Relaxed point defects in LiLaW2O8 (P-1)

Each is one defect in a periodic cell, named by the atoms that it adds and removes. Nearby atoms may have rearranged, and its site needn't be the most stable one. Unless it was free, the lattice is the bulk crystal's, which may come from another functional.

One O vacancy (La8Li8O63W16, charge +2), loosely relaxed in r2SCAN:
95
Lattice="7.2857 -7.3819 0.0282 -0.4685 -1.1221 -12.1465 10.3914 3.1647 -6.1139" pbc="T T T"
O 15.291 -4.965 -17.092
O 11.907 -1.189 -16.713
W 13.656 -1.817 -16.551
O 7.265 -0.408 -15.613
La 9.765 -0.955 -15.497
O 13.404 -3.119 -15.411
O 10.43 -3.355 -15.059
La 14.082 -5.476 -14.99
O 9.286 1.441 -14.685
W 10.281 -4.623 -13.858
O 12.029 -5.21 -13.662
O 11.407 -0.551 -13.686
O 15.459 -3.774 -13.621
O 4.42 -0.549 -13.643
O 8.408 -4.235 -13.331
O 8.619 -1.483 -13.32
O 6.805 -6.777 -12.656
O 6.705 0.737 -12.655
W 11.984 0.478 -12.351
Li 4.909 -2.33 -12.287
W 4.954 0.528 -12.284
O 3.331 -3.517 -12.212
O 10.43 -3.479 -12.214
Li 8.483 0.153 -12.182
Li 8.625 -7.232 -12.116
O 10.23 -6.116 -12.068
O 10.035 1.322 -12.078
W 1.331 -2.727 -11.989
W 8.479 -2.688 -12.013
Li 11.936 -2.384 -12.018
W 15.421 -3.037 -11.939
O 13.692 -2.994 -11.587
O 6.717 -2.843 -11.644
O 5.118 -5.382 -10.969
O 4.815 -0.717 -11.014
O 11.853 -0.702 -11.024
O 12.249 -5.361 -10.91
O 9.036 -1.638 -10.663
O 8.634 -4.355 -10.624
O 1.92 -1.676 -10.646
O 15.77 -4.203 -10.51
W 10.384 -4.979 -10.42
W 10.379 2.458 -10.449
La 6.544 -4.096 -9.478
O 11.096 -3.556 -9.519
O 4.032 -3.649 -9.436
O 10.205 -6.244 -9.226
La 13.547 -4.186 -9.203
O 10.102 1.246 -9.227
O 7.276 -6.5 -9.004
O 7.015 0.853 -8.973
La 3.619 -1.273 -8.896
La 10.688 -1.235 -8.82
O 6.094 -1.824 -8.688
O 13.211 -1.799 -8.716
W 7.075 -7.727 -7.784
W 6.815 -0.416 -7.775
O 8.091 -3.737 -7.56
O 15.339 -3.726 -7.578
O 1.474 -1.006 -7.646
O 8.571 -1.025 -7.611
O 4.958 -0.015 -7.26
O 12.114 0.018 -7.276
O 12.424 -4.632 -7.141
O 3.34 -2.566 -6.619
O 10.455 -2.576 -6.606
W 15.909 -2.638 -6.255
W 8.701 -2.679 -6.236
Li 8.613 1.892 -6.169
O 7.144 -6.697 -6.116
O 13.928 -1.857 -6.053
O 7.016 0.76 -6.141
Li 12.277 -2.953 -6.014
O 6.769 -1.841 -6.006
W 12.294 -5.891 -5.872
Li 8.741 -5.524 -5.95
Li 5.04 -2.696 -5.761
O 5.518 -4.53 -5.604
O 10.438 1.452 -5.58
O 10.548 -6.025 -5.487
O 8.523 -3.871 -4.904
O 8.835 -1.131 -4.886
O 1.742 -1.129 -4.849
O 12.858 -4.854 -4.508
O 5.224 -0.163 -4.548
W 7.017 -0.698 -4.357
O 7.883 -6.617 -3.465
O 6.803 -1.973 -3.161
La 3.2 0.156 -3.216
O 3.754 -2.297 -2.911
La 7.532 -4.296 -2.665
O 10.002 -4.911 -2.593
W 3.566 -3.56 -1.701
O 5.327 -4.19 -1.592
O 1.968 -0.389 -1.149

One O vacancy (La8Li8O63W16, charge +1, atomic moments summing to 0.9 μB), loosely relaxed in r2SCAN:
95
Lattice="7.2857 -7.3819 0.0282 -0.4685 -1.1221 -12.1465 10.3914 3.1647 -6.1139" pbc="T T T"
O 15.317 -4.954 -17.035
O 11.916 -1.179 -16.698
W 13.66 -1.814 -16.534
O 7.255 -0.435 -15.6
La 9.766 -0.962 -15.475
O 13.44 -3.101 -15.369
La 14.072 -5.516 -14.979
O 10.452 -3.345 -15.038
O 9.278 1.379 -14.707
W 10.292 -4.621 -13.844
O 11.386 -0.555 -13.672
O 12.044 -5.196 -13.634
O 4.391 -0.533 -13.65
O 15.409 -3.984 -13.528
O 8.417 -4.248 -13.325
O 8.607 -1.503 -13.309
O 6.814 -6.802 -12.633
O 6.694 0.695 -12.646
W 4.938 0.516 -12.285
W 11.995 0.48 -12.33
O 3.334 -3.516 -12.213
O 10.433 -3.477 -12.19
Li 4.906 -2.349 -12.222
Li 8.504 0.158 -12.217
Li 8.645 -7.267 -12.056
O 10.228 -6.111 -12.063
Li 11.947 -2.363 -12.084
O 10.054 1.318 -12.119
W 15.416 -3.018 -11.962
W 1.318 -2.732 -11.997
W 8.471 -2.706 -11.997
O 13.683 -2.993 -11.587
O 6.709 -2.862 -11.629
O 5.123 -5.371 -10.963
O 4.792 -0.732 -11.015
O 11.879 -0.732 -11.019
O 12.247 -5.371 -10.892
O 1.921 -1.654 -10.675
O 9.023 -1.648 -10.652
O 8.629 -4.368 -10.616
W 10.364 2.47 -10.455
W 10.393 -4.968 -10.405
O 15.822 -3.868 -10.356
O 4.044 -3.627 -9.452
O 11.091 -3.549 -9.5
La 6.554 -4.101 -9.433
O 10.196 -6.243 -9.222
La 13.579 -4.156 -9.226
O 10.045 1.241 -9.248
O 7.166 -6.516 -8.979
O 7.013 0.87 -8.986
La 3.612 -1.261 -8.887
La 10.688 -1.197 -8.846
O 6.104 -1.81 -8.691
O 13.202 -1.804 -8.685
W 7.047 -7.782 -7.774
W 6.827 -0.398 -7.784
O 1.461 -1.02 -7.713
O 8.116 -3.675 -7.605
O 8.583 -0.994 -7.612
O 15.318 -3.764 -7.497
O 4.966 -0.011 -7.26
O 12.117 0.015 -7.267
O 12.428 -4.639 -7.164
O 3.34 -2.543 -6.658
O 10.474 -2.557 -6.603
W 8.718 -2.668 -6.249
W 15.919 -2.646 -6.216
Li 8.601 1.91 -6.163
O 7.112 -6.706 -6.144
O 7.021 0.769 -6.146
O 5.46 -4.489 -5.981
Li 12.295 -2.97 -6.04
O 13.93 -1.86 -6.021
O 6.777 -1.831 -6.02
W 12.3 -5.884 -5.88
Li 5.051 -2.665 -5.891
Li 8.675 -5.646 -5.616
O 10.431 1.448 -5.576
O 10.56 -6.005 -5.488
O 8.506 -3.851 -4.915
O 1.77 -1.137 -4.926
O 8.837 -1.126 -4.891
O 12.877 -4.823 -4.536
O 5.227 -0.154 -4.548
W 7.008 -0.72 -4.359
O 8.031 -6.478 -3.622
La 3.123 0.126 -3.259
O 6.799 -2.011 -3.181
O 3.762 -2.321 -2.909
La 7.554 -4.367 -2.667
O 10.051 -4.901 -2.6
W 3.579 -3.567 -1.686
O 5.328 -4.223 -1.585
O 1.935 -0.397 -1.159

One La vacancy (La7Li8O64W16, charge -3), loosely relaxed in r2SCAN:
95
Lattice="7.2857 -7.3819 0.0282 -0.4685 -1.1221 -12.1465 10.3914 3.1647 -6.1139" pbc="T T T"
O 15.278 -4.909 -17.044
O 11.863 -1.212 -16.765
W 13.698 -1.748 -16.511
O 7.187 -0.39 -15.581
La 9.792 -0.998 -15.466
O 13.489 -3.028 -15.313
O 10.449 -3.411 -15.117
La 14.106 -5.438 -14.922
O 9.294 1.254 -14.703
W 10.25 -4.635 -13.874
O 12.006 -5.27 -13.697
O 11.516 -0.551 -13.688
O 4.292 -0.524 -13.696
O 8.414 -4.229 -13.356
O 15.5 -4.239 -13.331
O 8.772 -1.528 -13.34
O 6.774 -6.765 -12.652
O 6.646 0.581 -12.697
O 10.522 -3.503 -12.272
Li 8.507 0.159 -12.35
W 4.89 0.469 -12.327
W 12.085 0.506 -12.345
O 3.276 -3.498 -12.213
Li 8.584 -7.252 -12.085
O 10.19 -6.129 -12.075
Li 12.068 -2.388 -12.098
O 10.081 1.227 -12.065
W 1.282 -2.746 -11.981
W 8.435 -2.698 -11.984
O 6.702 -2.648 -11.87
O 13.835 -2.9 -11.561
Li 4.882 -2.591 -11.632
O 12.248 -5.384 -10.971
O 5.05 -5.302 -11.015
O 4.688 -0.739 -11.014
O 11.928 -0.712 -11.032
O 8.682 -4.29 -10.698
O 1.822 -1.637 -10.659
O 9.024 -1.603 -10.67
O 15.787 -4.45 -10.578
W 10.37 -4.924 -10.471
W 10.261 2.399 -10.459
O 11.163 -3.521 -9.589
O 3.803 -3.432 -9.543
La 13.654 -4.125 -9.368
O 10.175 -6.168 -9.235
O 10.128 1.157 -9.222
O 7.178 -6.729 -9.067
O 6.979 0.856 -9.002
La 10.689 -1.245 -8.884
La 3.517 -1.137 -8.867
O 13.21 -1.791 -8.715
O 5.948 -1.761 -8.583
W 6.955 -7.815 -7.771
W 6.796 -0.405 -7.784
O 8.558 -1.045 -7.656
O 1.442 -1.034 -7.59
O 15.303 -3.695 -7.526
O 8.326 -3.847 -7.42
O 12.08 0.036 -7.32
O 12.456 -4.583 -7.207
O 4.938 0.078 -7.239
O 5.244 -4.658 -7.111
Li 5.365 -2.854 -6.931
O 3.433 -2.494 -6.639
O 10.531 -2.431 -6.571
Li 8.683 -5.407 -6.167
W 8.765 -2.636 -6.228
W 15.88 -2.571 -6.21
O 7.016 0.796 -6.164
O 7.17 -6.655 -6.131
Li 12.314 -2.915 -6.061
O 13.877 -1.83 -6.054
Li 8.562 1.973 -6.144
O 6.798 -1.845 -6.02
W 5.2 -5.871 -5.873
W 12.292 -5.802 -5.902
O 10.379 1.451 -5.615
O 10.538 -5.899 -5.53
O 1.741 -1.132 -4.892
O 8.816 -1.027 -4.871
O 8.63 -3.745 -4.813
O 12.898 -4.74 -4.565
O 5.213 -0.057 -4.555
O 5.819 -4.956 -4.449
W 6.98 -0.678 -4.362
O 7.887 -6.715 -3.445
La 3.101 0.12 -3.295
O 6.786 -1.958 -3.181
O 3.729 -2.274 -2.889
La 7.453 -4.369 -2.758
O 9.977 -4.951 -2.59
W 3.546 -3.549 -1.693
O 5.307 -4.152 -1.556
O 1.938 -0.41 -1.149

One W vacancy (La8Li8O64W15, charge -6), loosely relaxed in r2SCAN:
95
Lattice="7.2857 -7.3819 0.0282 -0.4685 -1.1221 -12.1465 10.3914 3.1647 -6.1139" pbc="T T T"
O 15.288 -4.994 -17.331
O 11.857 -1.153 -16.777
W 13.608 -1.76 -16.621
O 7.178 -0.349 -15.681
O 13.434 -2.986 -15.397
La 9.818 -0.941 -15.341
O 10.496 -3.401 -15.02
La 14.896 -5.086 -14.911
O 9.226 0.875 -14.486
W 10.309 -4.668 -13.823
O 4.359 -0.607 -13.694
O 12.043 -5.291 -13.629
O 11.582 -0.785 -13.523
O 8.416 -4.299 -13.33
O 8.6 -1.596 -13.267
O 6.783 -6.72 -12.753
O 15.11 -4.228 -12.845
Li 8.623 0.387 -12.714
O 6.686 0.457 -12.561
W 4.938 0.447 -12.358
W 12.063 0.609 -12.426
Li 8.601 -7.155 -12.285
O 3.263 -3.452 -12.276
O 10.458 -3.522 -12.173
O 10.182 -6.142 -12.076
Li 12.076 -2.177 -12.071
W 8.4 -2.802 -11.97
W 1.274 -2.675 -12.022
Li 4.843 -2.462 -11.818
O 10.078 1.205 -11.827
O 6.652 -2.915 -11.658
O 13.865 -2.646 -11.289
O 5.025 -5.289 -11.16
O 4.633 -0.718 -11.004
O 12.229 -5.405 -10.943
O 11.825 -0.577 -10.937
O 1.86 -1.669 -10.654
O 8.608 -4.481 -10.626
O 8.974 -1.811 -10.582
W 10.281 2.487 -10.477
W 10.395 -4.99 -10.43
O 15.826 -4.261 -10.321
O 3.99 -3.536 -9.625
La 13.639 -4.08 -9.474
O 11.065 -3.561 -9.531
O 10.183 -6.241 -9.204
La 6.491 -4.586 -9.237
O 6.13 -6.605 -9.125
O 10.17 1.336 -9.108
La 10.676 -1.078 -9.027
O 7.004 0.818 -9.041
O 6.095 -1.862 -8.758
La 3.505 -1.266 -8.769
O 13.128 -1.768 -8.658
W 6.772 -0.471 -7.866
O 15.282 -3.531 -7.738
O 8.574 -1.027 -7.668
O 1.541 -1.255 -7.613
O 8.254 -3.817 -7.534
O 12.536 -4.643 -7.272
O 4.976 0.005 -7.329
O 12.067 0.095 -7.311
O 5.298 -4.627 -7.107
O 10.534 -2.473 -6.665
O 3.474 -2.576 -6.487
W 15.885 -2.549 -6.365
Li 12.342 -2.94 -6.35
W 8.783 -2.622 -6.295
O 7.039 0.761 -6.206
Li 8.601 1.848 -6.19
Li 8.706 -5.564 -6.073
O 6.799 -1.879 -6.069
O 13.856 -1.819 -6.1
W 12.383 -5.808 -5.901
O 7.087 -6.502 -5.836
W 5.26 -5.901 -5.835
Li 5.226 -3.127 -5.801
O 10.605 -5.911 -5.587
O 10.382 1.508 -5.641
O 8.693 -3.775 -4.921
O 8.855 -1.062 -4.946
O 1.79 -1.032 -4.888
O 12.929 -4.728 -4.619
O 5.231 -0.093 -4.627
O 5.75 -4.585 -4.475
W 7.037 -0.642 -4.412
O 8.034 -6.635 -3.398
La 3.11 0.158 -3.359
O 6.842 -1.915 -3.206
O 3.685 -2.26 -2.981
La 7.422 -4.383 -2.91
O 10.05 -4.929 -2.617
W 3.519 -3.502 -1.753
O 5.28 -4.062 -1.618
O 1.961 -0.319 -1.154

One W vacancy (La8Li8O64W15, charge -5, atomic moments summing to 0.8 μB), loosely relaxed in r2SCAN:
95
Lattice="7.2857 -7.3819 0.0282 -0.4685 -1.1221 -12.1465 10.3914 3.1647 -6.1139" pbc="T T T"
O 15.286 -5.005 -17.244
O 11.888 -1.155 -16.75
W 13.628 -1.786 -16.591
O 7.121 -0.4 -15.657
O 13.396 -3.01 -15.381
La 9.794 -0.881 -15.342
O 10.424 -3.387 -15.02
La 14.538 -5.288 -14.902
O 9.082 0.921 -14.527
W 10.269 -4.656 -13.827
O 12.026 -5.248 -13.659
O 4.347 -0.563 -13.7
O 11.545 -0.789 -13.541
O 8.387 -4.3 -13.307
O 8.557 -1.578 -13.247
O 15.225 -4.107 -13.076
O 6.803 -6.774 -12.706
Li 8.617 0.414 -12.742
O 6.67 0.574 -12.639
Li 8.636 -7.147 -12.356
W 4.92 0.477 -12.355
W 12.048 0.604 -12.449
O 3.304 -3.48 -12.244
O 10.43 -3.521 -12.166
O 10.199 -6.135 -12.076
Li 12.084 -2.195 -12.101
W 8.399 -2.797 -11.964
W 1.31 -2.689 -12.009
O 10.083 1.196 -11.861
Li 4.851 -2.453 -11.811
O 6.65 -2.927 -11.586
O 13.893 -2.702 -11.369
O 5.086 -5.356 -11.06
O 4.688 -0.705 -11.013
O 11.836 -0.59 -10.952
O 12.229 -5.381 -10.946
O 1.906 -1.676 -10.651
O 8.593 -4.496 -10.597
O 8.979 -1.829 -10.566
W 10.281 2.468 -10.496
W 10.393 -4.978 -10.416
O 15.806 -4.304 -10.424
O 4.024 -3.547 -9.602
La 13.667 -4.061 -9.481
O 11.067 -3.56 -9.516
O 10.202 -6.245 -9.204
La 6.473 -4.317 -9.247
O 10.154 1.315 -9.131
O 5.937 -6.578 -9.044
La 10.704 -1.077 -9.03
O 7.012 0.84 -9.041
O 6.115 -1.844 -8.762
La 3.505 -1.259 -8.76
O 13.175 -1.774 -8.655
W 6.795 -0.438 -7.859
O 15.316 -3.582 -7.693
O 8.586 -0.993 -7.667
O 8.256 -3.753 -7.585
O 1.518 -1.267 -7.646
O 4.988 0.018 -7.332
O 12.109 0.077 -7.294
O 12.55 -4.628 -7.247
O 5.412 -4.564 -7.116
O 10.545 -2.457 -6.657
O 3.464 -2.576 -6.518
Li 12.354 -2.916 -6.346
W 8.795 -2.607 -6.292
W 15.91 -2.592 -6.319
O 7.044 0.76 -6.199
Li 8.619 1.84 -6.152
Li 8.732 -5.557 -6.085
O 6.801 -1.879 -6.084
O 13.894 -1.835 -6.061
W 5.303 -5.889 -5.883
W 12.384 -5.815 -5.905
O 7.121 -6.491 -5.829
Li 5.215 -3.106 -5.799
O 10.611 -5.91 -5.588
O 10.416 1.503 -5.633
O 8.69 -3.79 -4.951
O 8.843 -1.064 -4.945
O 1.788 -1.037 -4.908
O 12.945 -4.777 -4.581
O 5.215 -0.129 -4.644
O 5.735 -4.602 -4.468
W 7.007 -0.691 -4.415
O 8.012 -6.677 -3.374
La 3.104 0.143 -3.366
O 6.819 -1.964 -3.213
La 7.403 -4.417 -2.917
O 3.734 -2.266 -2.949
O 10.023 -4.935 -2.6
W 3.561 -3.513 -1.732
O 5.314 -4.095 -1.556
O 2.005 -0.352 -1.158

One interstitial O atom (La8Li8O65W16, charge -2), loosely relaxed in r2SCAN:
97
Lattice="7.2857 -7.3819 0.0282 -0.4685 -1.1221 -12.1465 10.3914 3.1647 -6.1139" pbc="T T T"
O 15.256 -4.905 -17.076
O 11.873 -1.179 -16.712
W 13.647 -1.755 -16.532
La 9.737 -0.945 -15.516
O 7.243 -0.406 -15.548
O 13.476 -3.022 -15.326
O 10.36 -3.355 -15.106
La 14.1 -5.446 -14.961
O 9.335 1.366 -14.829
W 10.188 -4.623 -13.905
O 4.281 -0.464 -13.811
O 11.419 -0.541 -13.751
O 11.951 -5.194 -13.733
O 8.344 -4.204 -13.354
O 15.514 -4.253 -13.34
O 8.596 -1.461 -13.325
O 6.599 0.63 -12.72
O 6.796 -6.751 -12.636
W 4.831 0.504 -12.402
W 12.03 0.486 -12.413
O 10.399 -3.469 -12.25
Li 8.441 0.236 -12.329
O 3.263 -3.504 -12.22
Li 4.873 -2.478 -12.159
O 10.053 1.269 -12.178
Li 8.586 -7.248 -12.139
O 10.132 -6.102 -12.127
W 1.311 -2.718 -11.987
W 8.425 -2.679 -12.025
Li 12.014 -2.468 -11.922
O 13.821 -2.894 -11.6
O 6.676 -2.79 -11.635
O 4.622 -0.8 -11.204
O 12.18 -5.342 -11.069
O 11.865 -0.705 -11.078
O 5.102 -5.314 -10.944
O 1.854 -1.637 -10.662
O 9.023 -1.646 -10.675
O 15.778 -4.456 -10.641
O 8.597 -4.322 -10.636
W 10.358 -4.928 -10.484
W 10.285 2.42 -10.531
O 11.112 -3.547 -9.586
O 3.971 -3.501 -9.543
O 10.146 -6.175 -9.269
La 13.7 -4.518 -9.281
La 6.515 -4.056 -9.311
O 10.22 1.134 -9.343
O 5.745 0.458 -9.158
O 7.134 -6.497 -8.968
La 10.657 -1.242 -8.861
La 3.738 -1.091 -8.899
O 13.21 -1.876 -8.681
O 6.034 -1.938 -8.451
O 7.824 1.182 -8.259
W 6.992 -7.785 -7.784
W 6.744 -0.235 -7.754
O 8.486 -1.175 -7.704
O 1.457 -1.003 -7.681
O 15.326 -3.603 -7.588
O 8.192 -3.856 -7.471
O 12.075 -0.002 -7.287
O 5.322 -4.686 -7.173
O 12.44 -4.667 -7.149
O 4.887 -0.067 -6.958
O 3.377 -2.562 -6.69
Li 5.254 -2.81 -6.555
O 10.483 -2.498 -6.594
Li 8.571 1.82 -6.536
W 8.712 -2.599 -6.263
W 15.898 -2.577 -6.231
O 7.181 -6.656 -6.131
Li 8.68 -5.397 -6.09
Li 12.319 -2.955 -6.14
O 6.766 -1.798 -5.962
O 13.898 -1.827 -6.01
O 6.952 0.779 -6.004
W 5.161 -5.909 -5.87
W 12.253 -5.848 -5.798
O 10.404 1.443 -5.639
O 10.492 -5.923 -5.439
O 1.732 -1.121 -4.983
O 8.53 -3.752 -4.879
O 8.817 -1.058 -4.889
O 5.771 -4.931 -4.494
O 12.849 -4.741 -4.489
O 5.2 -0.06 -4.379
W 6.964 -0.675 -4.322
O 7.859 -6.713 -3.463
La 3.049 0.087 -3.302
O 6.796 -1.969 -3.135
O 3.668 -2.335 -2.927
La 7.403 -4.363 -2.785
O 9.919 -4.913 -2.632
W 3.506 -3.607 -1.72
O 5.304 -4.103 -1.505
O 1.934 -0.391 -1.163

One interstitial O atom (La8Li8O65W16, charge -1, atomic moments summing to 0.9 μB), loosely relaxed in r2SCAN:
97
Lattice="7.2857 -7.3819 0.0282 -0.4685 -1.1221 -12.1465 10.3914 3.1647 -6.1139" pbc="T T T"
O 15.283 -4.894 -17.025
O 11.883 -1.189 -16.72
W 13.656 -1.769 -16.547
O 7.224 -0.397 -15.563
La 9.751 -0.935 -15.509
O 13.491 -3.017 -15.324
O 10.389 -3.352 -15.096
La 14.12 -5.429 -14.913
O 9.327 1.36 -14.788
W 10.209 -4.624 -13.901
O 4.297 -0.496 -13.778
O 11.971 -5.201 -13.701
O 11.41 -0.508 -13.741
O 8.364 -4.21 -13.362
O 15.507 -4.24 -13.309
O 8.606 -1.471 -13.337
O 6.616 0.623 -12.707
O 6.805 -6.785 -12.629
W 4.851 0.496 -12.385
W 12.026 0.5 -12.387
Li 8.46 0.214 -12.3
O 3.277 -3.523 -12.242
O 10.41 -3.478 -12.238
Li 8.602 -7.28 -12.124
O 10.148 -6.114 -12.122
Li 4.872 -2.461 -12.146
O 10.05 1.283 -12.139
W 1.299 -2.747 -12.024
W 8.434 -2.683 -12.03
Li 12.022 -2.459 -11.95
O 13.825 -2.881 -11.573
O 6.683 -2.796 -11.649
O 4.67 -0.785 -11.151
O 11.868 -0.71 -11.07
O 12.197 -5.374 -11.015
O 5.114 -5.327 -10.964
O 1.839 -1.66 -10.69
O 9.022 -1.637 -10.684
O 15.785 -4.414 -10.602
O 8.592 -4.317 -10.644
W 10.344 -4.948 -10.486
W 10.279 2.435 -10.5
O 11.109 -3.576 -9.561
O 3.998 -3.51 -9.567
O 10.059 -6.204 -9.301
La 13.652 -4.358 -9.291
La 6.511 -4.094 -9.346
O 10.224 1.169 -9.288
O 7.111 -6.504 -8.962
La 3.61 -1.158 -8.922
La 10.663 -1.244 -8.878
O 5.391 0.57 -8.896
O 13.215 -1.89 -8.686
O 7.68 1.033 -8.57
O 6.082 -1.875 -8.534
W 6.977 -7.776 -7.761
O 8.53 -1.125 -7.651
O 1.443 -0.989 -7.66
W 6.749 -0.297 -7.744
O 8.185 -3.82 -7.507
O 15.341 -3.714 -7.541
O 12.088 -0.033 -7.292
O 5.327 -4.666 -7.164
O 12.481 -4.61 -7.106
O 4.859 -0.061 -7.014
O 3.372 -2.548 -6.686
Li 8.609 1.797 -6.73
O 10.488 -2.519 -6.595
Li 5.239 -2.835 -6.506
W 8.722 -2.609 -6.273
W 15.912 -2.62 -6.216
O 7.177 -6.637 -6.119
Li 8.689 -5.413 -6.074
Li 12.309 -2.897 -6.118
O 6.982 0.803 -6.085
O 6.753 -1.777 -6.009
O 13.915 -1.85 -6.009
W 5.17 -5.883 -5.853
W 12.288 -5.784 -5.764
O 10.394 1.42 -5.685
O 10.527 -5.877 -5.455
O 1.734 -1.113 -4.966
O 8.517 -3.756 -4.891
O 8.809 -1.069 -4.883
O 5.774 -4.9 -4.483
O 5.207 -0.042 -4.469
O 12.845 -4.713 -4.44
W 6.983 -0.671 -4.338
O 7.886 -6.691 -3.465
La 3.069 0.089 -3.306
O 6.777 -1.956 -3.158
O 3.69 -2.351 -2.934
La 7.426 -4.365 -2.777
O 9.954 -4.913 -2.64
W 3.534 -3.617 -1.727
O 5.31 -4.165 -1.525
O 1.939 -0.415 -1.189

One interstitial La atom (La9Li8O64W16, charge +3), loosely relaxed in r2SCAN:
97
Lattice="7.2857 -7.3819 0.0282 -0.4685 -1.1221 -12.1465 10.3914 3.1647 -6.1139" pbc="T T T"
O 15.331 -4.939 -17.09
O 11.969 -1.235 -16.681
W 13.775 -1.781 -16.497
O 7.381 -0.308 -15.732
La 9.846 -1.035 -15.361
O 13.561 -3.047 -15.311
O 10.481 -3.383 -14.993
La 14.123 -5.458 -14.878
O 9.423 1.343 -14.749
W 10.262 -4.693 -13.849
O 12.028 -5.286 -13.661
O 4.379 -0.66 -13.633
O 11.53 -0.569 -13.607
O 15.568 -4.198 -13.351
O 8.427 -4.304 -13.293
O 8.644 -1.536 -13.257
O 6.681 0.604 -12.69
Li 12.041 -2.281 -12.282
W 4.929 0.45 -12.338
W 12.085 0.535 -12.287
O 3.352 -3.521 -12.198
Li 4.93 -2.375 -12.195
Li 8.471 0.153 -12.159
O 10.257 -6.129 -12.112
O 10.488 -3.53 -12.138
O 10.056 1.305 -12.083
W 8.462 -2.755 -11.963
W 1.379 -2.842 -11.929
O 13.846 -2.784 -11.666
O 6.714 -2.866 -11.602
La 8.287 -7.003 -11.188
O 5.18 -5.401 -10.957
O 4.764 -0.695 -10.981
O 11.882 -0.648 -10.967
O 12.291 -5.332 -10.941
O 8.646 -4.488 -10.646
O 15.792 -4.285 -10.64
O 9.028 -1.753 -10.583
O 1.949 -1.723 -10.555
W 10.259 2.482 -10.496
W 10.547 -4.83 -10.444
O 4.061 -3.542 -9.482
O 10.168 -6.267 -9.433
La 13.688 -4.074 -9.388
O 11.136 -3.516 -9.398
La 6.576 -4.009 -9.27
O 10.078 1.323 -9.174
O 7.23 -6.563 -8.994
O 7.038 0.913 -9.026
La 3.682 -1.222 -8.751
La 10.693 -1.161 -8.848
O 13.233 -1.744 -8.723
O 6.134 -1.749 -8.649
W 6.874 -0.312 -7.789
W 7.006 -7.797 -7.704
O 15.32 -3.765 -7.622
O 8.244 -3.614 -7.574
O 1.483 -1.005 -7.568
O 8.617 -0.927 -7.591
O 5.015 0.063 -7.25
O 12.127 0.068 -7.283
O 5.382 -4.614 -7.209
O 12.502 -4.582 -7.22
O 10.567 -2.449 -6.591
O 3.444 -2.51 -6.515
W 15.727 -2.652 -6.293
W 8.825 -2.579 -6.208
O 7.048 0.818 -6.158
O 7.221 -6.6 -6.107
Li 8.831 -5.48 -6.04
Li 5.261 -2.968 -5.976
Li 12.313 -2.964 -5.973
O 13.932 -1.862 -6.038
W 5.205 -5.815 -5.899
W 12.373 -5.777 -5.904
O 6.828 -1.811 -5.948
O 10.626 -5.938 -5.503
O 10.487 1.439 -5.514
Li 8.578 1.689 -5.523
O 8.66 -3.818 -4.927
O 1.718 -1.066 -4.86
O 8.904 -1.062 -4.883
O 5.762 -4.737 -4.564
O 12.957 -4.691 -4.58
O 5.293 -0.021 -4.492
W 7.037 -0.651 -4.356
O 7.841 -6.659 -3.379
La 3.171 0.154 -3.324
O 6.881 -1.854 -3.09
O 3.763 -2.24 -2.924
La 7.459 -4.256 -2.846
O 10.013 -4.923 -2.658
W 3.595 -3.514 -1.74
Li 0.043 -0.18 -1.663
O 5.323 -4.145 -1.564
O 1.851 -0.37 -1.009
O 7.129 -5.736 -0.69

One interstitial La atom (La9Li8O64W16, charge +2, atomic moments summing to 0.9 μB), loosely relaxed in r2SCAN:
97
Lattice="7.2857 -7.3819 0.0282 -0.4685 -1.1221 -12.1465 10.3914 3.1647 -6.1139" pbc="T T T"
O 15.336 -4.934 -17.089
O 11.98 -1.189 -16.648
W 13.771 -1.787 -16.516
O 7.369 -0.307 -15.731
La 9.852 -1.026 -15.385
O 13.555 -3.059 -15.33
O 10.487 -3.377 -15.005
La 14.132 -5.443 -14.901
O 9.424 1.343 -14.747
W 10.272 -4.686 -13.856
O 12.043 -5.271 -13.673
O 4.413 -0.643 -13.635
O 11.528 -0.566 -13.598
O 15.571 -4.194 -13.356
O 8.435 -4.294 -13.301
O 8.658 -1.531 -13.265
O 6.705 0.627 -12.692
Li 12.039 -2.271 -12.276
W 4.954 0.469 -12.338
W 12.084 0.537 -12.278
O 3.345 -3.534 -12.2
O 10.497 -3.519 -12.15
Li 4.915 -2.374 -12.18
Li 8.484 0.149 -12.17
O 10.282 -6.112 -12.122
O 10.052 1.305 -12.08
W 8.47 -2.748 -11.966
W 1.349 -2.838 -11.891
O 13.84 -2.778 -11.67
O 6.719 -2.854 -11.619
La 8.31 -7.047 -11.222
O 5.201 -5.406 -10.975
O 4.796 -0.68 -10.985
O 11.878 -0.649 -10.96
O 12.307 -5.316 -10.944
O 8.657 -4.472 -10.655
O 15.782 -4.286 -10.642
O 9.032 -1.738 -10.59
W 10.548 -4.831 -10.451
O 1.974 -1.651 -10.519
W 10.249 2.483 -10.491
O 4.122 -3.532 -9.512
O 10.184 -6.258 -9.434
La 13.687 -4.065 -9.364
O 11.135 -3.513 -9.405
La 6.557 -4.031 -9.293
O 10.058 1.322 -9.176
O 7.243 -6.568 -8.995
O 7.028 0.909 -9.016
La 3.663 -1.266 -8.788
La 10.703 -1.157 -8.831
O 6.141 -1.76 -8.654
O 13.217 -1.761 -8.711
W 6.86 -0.322 -7.785
W 7.012 -7.796 -7.709
O 15.329 -3.796 -7.618
O 8.232 -3.632 -7.56
O 1.485 -1.004 -7.55
O 8.607 -0.939 -7.585
O 12.12 0.095 -7.337
O 5.381 -4.616 -7.208
O 12.483 -4.604 -7.215
O 5.001 0.045 -7.249
O 10.559 -2.46 -6.582
O 3.444 -2.519 -6.505
W 15.74 -2.648 -6.305
W 8.813 -2.585 -6.205
O 7.217 -6.602 -6.104
O 7.035 0.803 -6.149
Li 8.816 -5.475 -6.031
Li 5.255 -2.979 -5.966
Li 12.318 -2.974 -5.989
O 13.934 -1.873 -6.038
W 5.199 -5.818 -5.9
W 12.347 -5.8 -5.894
O 6.815 -1.82 -5.943
O 10.605 -5.95 -5.489
O 10.45 1.419 -5.504
Li 8.561 1.702 -5.535
O 8.646 -3.816 -4.915
O 8.89 -1.071 -4.877
O 1.711 -1.073 -4.845
O 5.759 -4.738 -4.567
O 12.945 -4.708 -4.58
O 5.278 -0.033 -4.484
W 7.026 -0.652 -4.352
O 7.828 -6.657 -3.379
La 3.145 0.125 -3.25
O 6.874 -1.854 -3.083
O 3.814 -2.238 -2.925
La 7.444 -4.254 -2.829
O 10.02 -4.916 -2.66
W 3.567 -3.502 -1.733
Li 0.064 -0.181 -1.652
O 5.305 -4.179 -1.576
O 1.889 -0.32 -1.015
O 7.134 -5.733 -0.715
